Relaxed structures: amorphous Al90Si10 oxynitride with 27% N

A learned potential made each cell by melting and quenching, and DFT then relaxed it at 0 K.

A cell of the glass, with its volume free (Al37N15O41Si4), relaxed in r2SCAN+rVV10:
97
Lattice="10.1758 0 0 0 10.1758 0 0 0 10.1758" pbc="T T T"
Al 0.523 6.905 0.118
O 6.57 9.498 0.429
O 5.551 2.564 0.492
Al 5.481 6.336 0.583
O 9.864 8.432 0.617
O 8.74 0.903 0.722
N 4.164 4.839 0.72
O 1.479 5.492 0.744
O 0.457 2.769 0.842
Si 4.828 9.508 0.951
Al 1.872 1.331 1.156
N 3.074 9.974 1.389
O 8.596 4.453 1.462
N 4.591 7.81 1.511
Al 9.05 2.512 1.684
Al 7.383 0.252 1.798
Al 1.215 4.06 1.822
Al 5.704 2.109 2.217
Al 10.099 9.102 2.242
O 7.426 2.053 2.34
N 6.198 5.869 2.341
N 5.501 0.295 2.4
Al 2.979 8.452 2.358
O 0.825 0.409 2.517
O 2.273 2.716 2.464
Al 4.738 4.77 2.493
O 1.256 7.82 2.591
Al 7.891 5.459 2.841
O 8.44 9.412 2.774
O 9.854 2.66 3.296
O 4.86 3.216 3.314
Al 5.112 7.244 3.282
N 9.076 6.891 3.393
N 0.964 4.99 3.503
Al 1.296 1.719 3.607
O 3.846 5.85 3.581
Si 0.521 6.641 3.59
Al 4.531 0.061 3.994
N 3.757 8.568 4.03
Al 8.115 8.287 4.091
O 3.2 1.215 4.312
O 8.028 4.518 4.349
O 6.384 7.833 4.368
Al 9.787 3.905 4.553
Al 2.478 5.411 4.577
Al 3.803 2.79 4.783
O 1.539 6.972 4.936
O 0.991 2.206 5.265
Al 2.487 8.502 5.288
O 5.65 0.214 5.448
O 1.246 9.718 5.51
N 8.214 9.194 5.613
N 2.933 4.169 5.797
Al 6.483 8.835 5.874
O 4.979 2.681 6.075
Al 7.497 4.606 6.061
Si 1.184 0.963 6.281
Al 6.282 1.59 6.419
N 9.808 4.35 6.367
O 7.627 2.797 6.501
O 5.777 5.194 6.655
O 3.064 8.153 6.938
Al 9.201 9.384 7.021
O 9.879 0.962 7.086
Al 4.413 4.114 7.064
Al 1.499 4.199 7.065
O 7.955 6.033 7.09
O 2.427 1.216 7.265
O 0.003 7.923 7.347
Al 9.684 6.062 7.414
Al 9.255 2.834 7.454
O 1.347 5.872 7.517
N 6.083 8.221 7.543
Al 1.644 7.537 7.774
Al 6.376 6.391 7.921
O 6.491 1.054 8.13
O 0.738 3.059 8.21
Al 4.373 8.205 8.187
O 5.263 3.426 8.54
O 3.148 4.386 8.533
O 8.429 9.517 8.622
Al 1.801 1.815 8.791
Al 6.585 9.556 8.814
O 8.171 3.319 9.036
O 4.584 6.602 8.974
Al 6.598 2.475 9.175
O 9.558 5.964 9.278
N 4.395 9.555 9.377
N 2.084 7.588 9.529
O 6.859 5.877 9.641
N 1.167 0.382 9.694
Al 2.973 5.841 9.749
Si 4.185 3.475 9.837
Al 9.613 9.975 9.843
Al 8.323 4.901 9.935
Al 2.587 9.386 9.876
O 3.013 2.313 10.014

A cell of the glass, with its volume free (Al37N15O41Si4), relaxed in r2SCAN+rVV10:
97
Lattice="10.1317 0 0 0 10.1317 0 0 0 10.1317" pbc="T T T"
Al 5.697 1.198 0.095
Al 8.543 1.169 0.215
O 0.197 1.278 0.35
O 5.652 3.06 0.272
Al 3.934 3.832 0.617
O 2.76 2.425 0.671
O 1.024 7.024 0.677
Al 9.526 7.775 0.658
Al 3.327 0.735 0.885
Al 1.242 5.298 0.877
O 2.106 9.63 0.936
O 5.604 5.968 1.129
O 9.175 9.42 1.431
N 2.988 5.102 1.531
Al 7.196 6.609 1.49
Al 4.039 6.651 1.473
Al 6.786 3.562 1.64
Al 0.613 0.125 1.75
O 7.892 2.109 1.697
N 4.952 0.68 1.797
O 7.776 4.939 2.023
O 8.944 7.031 2.332
O 6.754 8.267 2.284
O 0.585 4.737 2.418
Al 5.298 9.14 2.693
O 0.587 1.584 2.804
O 5.434 3.586 2.799
N 3.901 7.873 2.868
Al 8.347 8.733 2.991
Al 8.993 1.994 3.145
Al 2.216 4.356 3.07
Al 9.167 5.245 3.125
Al 4.578 1.83 3.307
O 3.1 2.827 3.351
O 0.882 9.172 3.408
Al 2.594 8.943 3.722
O 3.156 0.503 3.847
N 8.478 0.422 3.934
O 8.866 3.518 3.99
Al 1.786 1.703 4.114
O 2.814 5.421 4.39
Al 3.918 6.812 4.428
O 5.641 9.719 4.378
Al 5.422 4.152 4.519
O 8.667 8.227 4.66
N 5.789 2.242 4.842
O 1.304 3.336 4.753
O 9.638 5.668 4.833
Al 6.962 0.733 4.858
Al 9.931 9.585 4.883
N 5.439 5.97 5.01
N 3.165 8.238 5.409
O 0.85 0.861 5.467
Al 9.855 3.999 5.498
Al 2.506 4.263 5.707
Al 9.164 7.021 5.83
Al 4.537 9.436 5.766
O 4.108 3.641 6.019
Si 5.038 2.283 6.387
Si 6.012 6.704 6.438
O 7.616 6.456 6.5
N 0.273 8.374 6.472
O 7.114 0.614 6.613
N 4.2 0.85 6.733
O 1.215 4.699 6.691
O 5.721 8.427 6.722
N 9.211 3.015 6.929
Al 2.072 8.083 6.876
Al 0.423 1.683 7.005
O 6.058 2.874 7.571
O 9.447 0.479 7.739
Al 7.847 1.852 7.751
Al 6.785 9.492 7.837
O 8.132 8.372 7.938
Si 9.65 9.005 7.873
Si 3.114 0.754 8.048
O 9.491 5.943 7.969
N 5.612 6.182 7.985
N 1.881 1.88 8.1
O 2.551 9.333 8.126
Al 1.052 5.515 8.187
N 2.296 6.805 8.164
Al 7.799 6.495 8.432
Al 9.1 4.067 8.603
Al 5.826 4.367 8.639
Al 3.971 6.354 8.78
O 7.501 4.79 8.965
O 4.072 4.559 9.139
N 7.053 0.457 9.311
O 8.454 2.557 9.281
O 0.216 8.624 9.282
O 4.124 0.766 9.401
N 0.679 4.278 9.567
Al 1.275 2.508 9.729
Al 2.037 8.167 9.676
O 8.033 7.097 10.115
O 3.722 7.549 10.116

A cell of the glass, with its volume free (Al37N15O41Si4), relaxed in r2SCAN+rVV10:
97
Lattice="10.306 0 0 0 10.306 0 0 0 10.306" pbc="T T T"
Al 5.27 0.817 0.131
O 3.517 0.324 0.218
O 10.137 2.794 0.203
N 7.54 8.09 0.208
Al 8.872 9.358 0.525
N 6.082 5.06 0.617
N 0.32 8.807 0.639
N 1.106 5.927 0.743
O 4.408 8.208 0.684
Al 10.102 4.634 0.789
Al 2.71 5.119 0.978
O 2.489 3.405 1.164
O 7.617 2.416 1.255
Al 5.982 3.266 1.334
Al 6.084 8.471 1.291
O 6.409 10.241 1.295
Al 1.041 2.568 1.506
Si 0.696 7.321 1.563
O 4.836 1.921 1.778
Al 3.405 0.879 1.91
O 9.067 0.085 1.972
Al 7.547 0.935 2.234
O 1.584 1.001 2.162
Al 5.425 5.719 2.221
O 3.681 5.968 2.172
Al 0.63 9.767 2.265
O 0.072 3.825 2.429
O 9.637 7.08 2.491
Al 3.728 7.863 2.532
N 1.803 8.113 2.649
N 5.867 7.414 2.751
O 4.064 9.82 2.916
O 5.978 4.209 3.032
O 6.692 1.047 3.812
Al 8.723 6.802 3.944
O 9.159 1.984 4.029
Al 9.58 3.774 3.974
O 8.305 5.056 3.959
O 0.141 9.521 4.002
Al 5.073 0.226 4.185
Al 0.968 7.913 4.332
O 4.054 7.554 4.469
O 7.71 8.114 4.548
Al 5.876 7.665 4.593
Al 6.649 4.536 4.658
O 3.975 1.447 4.779
Al 10.017 0.627 4.866
O 1.931 6.229 4.967
Al 7.71 1.689 5.095
O 9.969 6.974 5.192
O 4.871 3.906 5.396
N 0.037 3.939 5.628
N 5.703 9.48 5.605
O 1.172 1.053 5.746
N 6.281 6.102 5.688
Si 3.041 7.202 5.67
O 7.5 3.286 5.773
O 2.009 8.546 5.751
Si 4.158 2.537 5.925
Al 7.541 9.243 5.869
Al 0.587 5.648 6.018
N 8.603 0.419 6.106
Al 1.127 2.723 6.492
Al 4.848 5.282 6.529
O 2.828 2.964 6.712
Al 1.883 10.024 6.718
O 5.301 1.776 6.963
Al 8.89 3.641 7.024
N 3.666 6.532 7.047
Al 7.263 6.592 7.172
Al 5.011 10.23 7.189
O 8.683 5.481 7.321
O 7.575 8.339 7.377
O 10.097 2.324 7.626
O 3.334 10.133 7.585
Al 9.455 0.641 7.808
N 0.953 5.575 7.844
O 5.285 4.306 7.948
O 0.607 9.927 7.942
Al 6.099 2.796 8.221
O 7.844 2.925 8.408
Al 2.499 6.327 8.469
Si 9.795 5.983 8.598
O 9.756 7.597 8.631
O 6.411 6.445 8.714
N 5.524 9.845 8.926
O 2.397 8.06 9.045
Al 7.196 9.126 8.964
Al 0.728 8.632 9.169
N 8.509 0.286 9.375
Al 5.172 5.342 9.379
Al 3.796 9.142 9.535
O 3.472 5.479 9.678
O 5.693 2.403 9.841
N 8.945 5.303 9.91
Al 8.53 2.169 9.967
Al 7.444 6.236 10.239

A cell of the glass, with its volume free (Al37N15O41Si4), relaxed in r2SCAN+rVV10:
97
Lattice="10.271 0 0 0 10.271 0 0 0 10.271" pbc="T T T"
O 9.801 1.709 0.041
O 2.621 7.648 0.012
O 8.165 7.619 0.133
O 0.313 9.004 0.275
Al 1.25 4.607 0.376
Al 8.778 3.193 0.682
N 0.358 6.27 0.696
N 4.916 1.587 0.808
O 2.859 4.646 0.942
Si 1.271 7.702 0.857
Al 0.281 0.472 1.032
N 2.093 0.79 1.311
N 7.238 9.914 1.264
O 0.174 3.802 1.573
O 8.227 5.123 1.571
N 4.408 9.051 1.633
N 6.219 6.838 1.666
Al 5.551 0.25 1.765
Al 7.648 8.165 1.831
O 5.699 4.207 2.219
Al 3.912 4.67 2.238
O 8.419 2.609 2.344
Al 9.714 5.866 2.265
Si 6.812 5.415 2.39
Al 2.842 9.632 2.359
Al 7.929 0.915 2.46
N 1.58 8.191 2.554
N 9.631 0.182 2.683
O 9.087 7.525 2.748
Al 2.497 1.893 2.825
Al 5.1 7.794 2.915
O 3.907 6.235 3.074
O 6.255 1.178 3.197
O 3.688 3.134 3.156
Al 5.457 2.747 3.33
Al 9.917 3.273 3.251
Al 10.183 8.801 3.275
O 3.121 0.491 3.721
O 1.019 2.178 3.672
O 10.182 5.043 3.753
Al 2.702 7.249 3.839
O 6.551 8.477 3.813
O 7.069 5.533 3.959
O 3.925 8.456 4.224
Al 10.154 0.935 4.364
O 9.181 2.388 4.771
O 0.203 9.504 4.895
O 5.682 3.356 5.015
O 1.807 6.827 5.236
Al 3.653 9.961 5.225
Al 0.485 5.63 5.345
Al 6.535 4.892 5.495
Al 6.836 8.881 5.521
O 9.795 7.069 5.837
O 7.719 0.008 5.937
Al 0.864 8.321 6.119
Al 9.191 3.389 6.247
O 2.38 9.338 6.234
N 4.352 0.982 6.35
O 0.457 4.231 6.309
O 5.202 5.807 6.33
Al 4.878 2.685 6.485
N 7.988 4.771 6.591
O 7.193 7.545 6.693
O 5.166 8.902 6.727
Al 8.573 6.46 6.945
O 3.335 3.795 7.039
Al 5.544 7.257 7.337
Al 7.869 0.751 7.513
Si 4.841 0.056 7.692
N 8.712 2.354 7.672
N 1.377 1.597 7.847
Al 4.645 4.861 7.796
O 0.636 8.94 7.817
Al 1.969 10.152 7.778
N 5.772 3.443 7.94
Si 2.414 2.901 8.12
Al 7.581 3.855 8.4
O 9.476 6.856 8.413
N 6.204 0.673 8.516
Al 10.217 2.507 8.73
O 8.46 9.748 8.695
O 4.825 6.352 8.76
N 3.548 9.963 8.873
O 1.395 3.811 9.049
Al 9.654 8.523 9.01
O 3.61 2.457 9.135
O 7.279 5.574 9.191
Al 5.679 2.302 9.526
O 9.32 4.206 9.517
O 5.795 8.393 9.482
Al 7.016 9.73 9.713
Al 8.954 5.963 9.86
Al 6.357 6.777 10.029
O 7.24 2.96 10.064
Al 4.058 8.605 10.083
Al 3.379 1.125 10.26

A cell of the glass, with its volume free (Al38N16O43Si5), relaxed in r2SCAN+rVV10:
102
Lattice="10.4185 0 0 0 10.4185 0 0 0 10.4185" pbc="T T T"
N 8.53 1.386 0.239
O 9.549 3.616 0.34
O 5.073 1.61 0.432
N 4.526 9.15 0.409
O 4.029 6.704 0.838
Al 7.821 3.146 0.911
Al 10.007 5.258 0.984
O 1.403 5.448 1.05
O 7.056 7.268 0.97
O 1.261 2.035 1.076
O 9.67 7.057 1.135
Si 8.295 10.354 1.097
O 4.247 4.163 1.199
Al 2.905 8.905 1.33
Al 5.926 8.625 1.439
Al 3.077 5.442 1.54
O 8.179 4.963 1.582
N 6.797 10.237 1.869
O 9.418 9.686 2.071
Al 5.486 1.266 2.24
Si 7.245 6.15 2.184
O 2.546 0.006 2.342
Al 2.286 1.784 2.416
N 6.731 2.749 2.559
Al 9.516 8.051 2.628
O 3.968 2.318 2.76
Al 5.101 3.857 2.817
O 5.86 5.595 2.832
O 3.311 8.169 2.948
O 5.875 8.123 3.183
O 3.217 5.618 3.274
O 8.198 6.846 3.33
Al 4.55 6.914 3.459
O 9.33 3.039 3.599
Al 3.5 9.733 3.688
Al 6.761 9.842 3.701
N 5.107 0.241 3.804
O 0.214 7.767 3.876
Si 7.759 2.559 4
N 1.677 2.439 4.22
O 7.817 0.957 4.511
Si 0.229 3.474 4.544
O 4.705 4.038 4.533
N 0.734 5.085 4.461
O 8.062 9.035 4.592
Al 2.567 5.847 4.978
Si 0.142 6.567 5.016
Al 7.862 7.357 5.038
Al 3.237 3.194 5.104
O 4.154 6.779 5.246
Al 1.52 0.987 5.399
N 7.287 3.382 5.422
N 2.847 10.058 5.379
Al 4.655 0.667 5.475
O 1.553 7.157 5.761
Al 8.692 10.241 5.826
Al 5.623 3.704 6.012
N 9.252 6.728 6.03
Al 1.358 8.95 5.96
N 0.11 10.379 5.956
O 10.142 2.987 6.05
O 6.613 7.428 6.23
N 4.375 2.254 6.29
O 2.808 4.557 6.278
O 5.242 9.868 6.499
Al 8.498 3.005 6.684
Al 5.119 6.757 6.728
O 1.838 1.674 7.025
N 5.407 5.018 7.435
N 8.159 9.28 7.382
Al 3.672 9.385 7.375
O 8.679 1.392 7.452
Al 0.154 1.308 7.566
Al 8.842 7.565 7.577
O 1.941 8.971 7.639
Al 6.337 9.024 7.567
Al 3.371 1.898 7.804
Al 3.561 4.779 7.916
O 8.336 4.131 8.036
N 4.716 7.975 8.103
O 3.715 0.373 8.575
Al 6.903 5.045 8.622
O 6.39 0.01 8.843
Al 8.195 0.155 8.822
O 0.278 2.672 8.761
O 7.762 6.64 8.843
O 3.724 3.264 8.893
O 2.817 6.005 8.92
O 10.014 7.92 8.883
Al 9.786 4.079 9.018
O 0.138 0.267 9.118
Al 0.915 9.092 9.084
O 10.349 5.595 9.52
Al 3.849 7.616 9.743
Al 4.974 0.167 9.833
Al 1.406 6.479 9.915
O 6.542 3.898 10.026
Al 8.619 7.563 10.172
O 8.279 9.294 10.212
Al 4.867 3.262 10.284
N 1.97 8.219 10.307
Al 10.385 1.838 10.377

A cell of the glass, with its volume free (Al38N16O41Si4), relaxed in r2SCAN+rVV10:
99
Lattice="10.2316 0 0 0 10.2316 0 0 0 10.2316" pbc="T T T"
N 1.311 6.214 0.141
Al 5.551 1.637 0.251
O 4.061 2.785 0.421
Si 2.539 2.14 0.478
O 7.832 3.939 0.531
N 10.184 9.595 0.531
O 5.279 7.896 0.682
O 1.365 3.302 0.753
N 8.533 6.732 0.823
Al 8.742 0.473 1.125
Al 4.304 9.298 1.304
O 5.607 4.757 1.383
O 2.676 8.688 1.409
Al 10.144 6.169 1.567
Al 2.325 6.908 1.607
O 6.494 1.674 1.731
Al 5.187 6.472 1.685
O 2.47 1.234 1.823
Al 1.022 9.188 2.013
Al 7.736 2.969 2.069
N 9.273 1.92 2.217
Al 0.409 3.113 2.32
O 3.61 6.052 2.251
O 9.945 4.679 2.373
N 0.805 7.402 2.556
N 7.994 9.609 2.576
Al 7.76 7.754 2.733
O 4.841 9.946 2.819
Al 5.205 4.116 3.004
N 6.136 7.053 3.139
Al 6.491 0.294 3.338
O 6.917 3.788 3.397
O 0.565 10.101 3.418
Al 2.891 1.768 3.471
O 4.274 2.772 3.509
Al 9.134 0.668 3.684
O 1.503 2.939 3.739
O 8.805 6.98 4.02
O 7.539 1.429 4.246
Al 0.351 7.117 4.274
O 2.873 0.325 4.544
O 4.854 5.14 4.459
Al 4.228 9.413 4.451
Si 5.288 6.786 4.594
N 3.859 7.698 4.946
Al 7.187 2.979 4.994
O 1.463 5.799 4.957
O 5.881 9.726 5.02
Al 1.519 4.028 5.164
Al 1.15 10.196 5.195
O 9.746 0.82 5.333
Al 7.982 6.093 5.326
O 8.127 4.359 5.595
N 0.854 8.339 5.679
Al 4.578 4.02 5.795
Al 2.357 7.18 5.848
N 6.46 6.907 5.886
N 5.826 2.814 6.142
O 2.94 3.48 6.087
O 0.335 3.509 6.345
Al 6.427 8.862 6.495
O 1.551 1.169 6.628
O 9.255 6.272 6.58
Al 10.038 1.736 6.786
Al 9.644 7.993 6.873
O 8.18 8.971 6.915
Al 9.219 4.428 7.064
O 4.617 5.252 7.082
Si 5.721 1.945 7.539
Al 2.521 2.322 7.534
O 8.607 2.621 7.507
O 6.593 0.559 7.589
O 4.122 1.382 7.645
Al 5.796 6.502 7.64
O 2.254 6.592 7.559
N 5.32 8.265 7.895
O 9.867 0.382 8.058
Al 3.243 5.269 8.15
Al 8.132 0.065 8.298
O 2.151 3.916 8.488
O 10.065 7.858 8.602
Al 3.538 0.042 8.764
O 2.209 9.04 8.814
O 6.893 5.763 8.947
Al 1.516 7.411 8.944
N 9.391 4.612 8.996
N 6.077 2.81 9.055
Al 0.868 0.009 9.25
Al 8.032 2.898 9.184
N 2.165 1.324 9.292
Al 5.881 8.785 9.496
O 4.166 5.547 9.56
O 7.647 9.042 9.563
Al 0.923 4.506 9.674
O 8.204 1.252 9.827
Al 5.119 4.19 10.009
Si 8.147 5.407 9.954
N 4.834 0.03 10.072
Al 9.106 8.211 10.071
